Relaxed crystal structures

K3VO(CO3)(O2)2 (Cm), relaxed in r2SCAN:
{"group": "Cm", "cell": {"a": 8.869, "b": 9.234, "c": 5.582, "beta": 122.76}, "sites": [["K", "2a", 0, 0, 0], ["K", "4b", 0.0342, 0.2832, 0.5449], ["V", "2a", 0.4019, 0, 0.9069], ["C", "2a", 0.7418, 0, 0.2595], ["O", "2a", 0.2973, 0, 0.5622], ["O", "2a", 0.6431, 0, 0.3636], ["O", "2a", 0.6521, 0, 0.9787], ["O", "2a", 0.9102, 0, 0.4078], ["O", "4b", 0.2887, 0.1395, -0.0024], ["O", "4b", 0.4257, 0.2073, 0.9707]]}

RbKO2 (Pmmn), relaxed in r2SCAN:
{"group": "Pmmn", "origin": 1, "cell": {"a": 4.091, "b": 5.821, "c": 6.882}, "sites": [["K", "2a", 0, 0, 0.01], ["Rb", "2a", 0, 0, 0.4935], ["O", "4e", 0, 0.3706, 0.7624]]}

RbKO2 (P-62m), relaxed in r2SCAN:
{"group": "P-62m", "cell": {"a": 7.109, "c": 5.286}, "sites": [["K", "3f", 0.2944, 0, 0], ["Rb", "3g", 0.6245, 0, 0.5], ["O", "2e", 0, 0, 0.3566], ["O", "4h", "1/3", "2/3", 0.1434]]}
